Relaxed crystal structures

K2ZnSiS4 (C2), relaxed in r2SCAN+rVV10:
{"group": "C2", "cell": {"a": 7.277, "b": 10.797, "c": 5.758, "beta": 117.08}, "sites": [["K", "2a", 0, 0.36, 0], ["K", "2b", 0, 0.6352, 0.5], ["Zn", "2a", 0, -0.0092, 0], ["Si", "2b", 0, 0.0057, 0.5], ["S", "4c", 0.1869, 0.111, 0.8403], ["S", "4c", 0.8088, 0.8914, 0.6038]]}
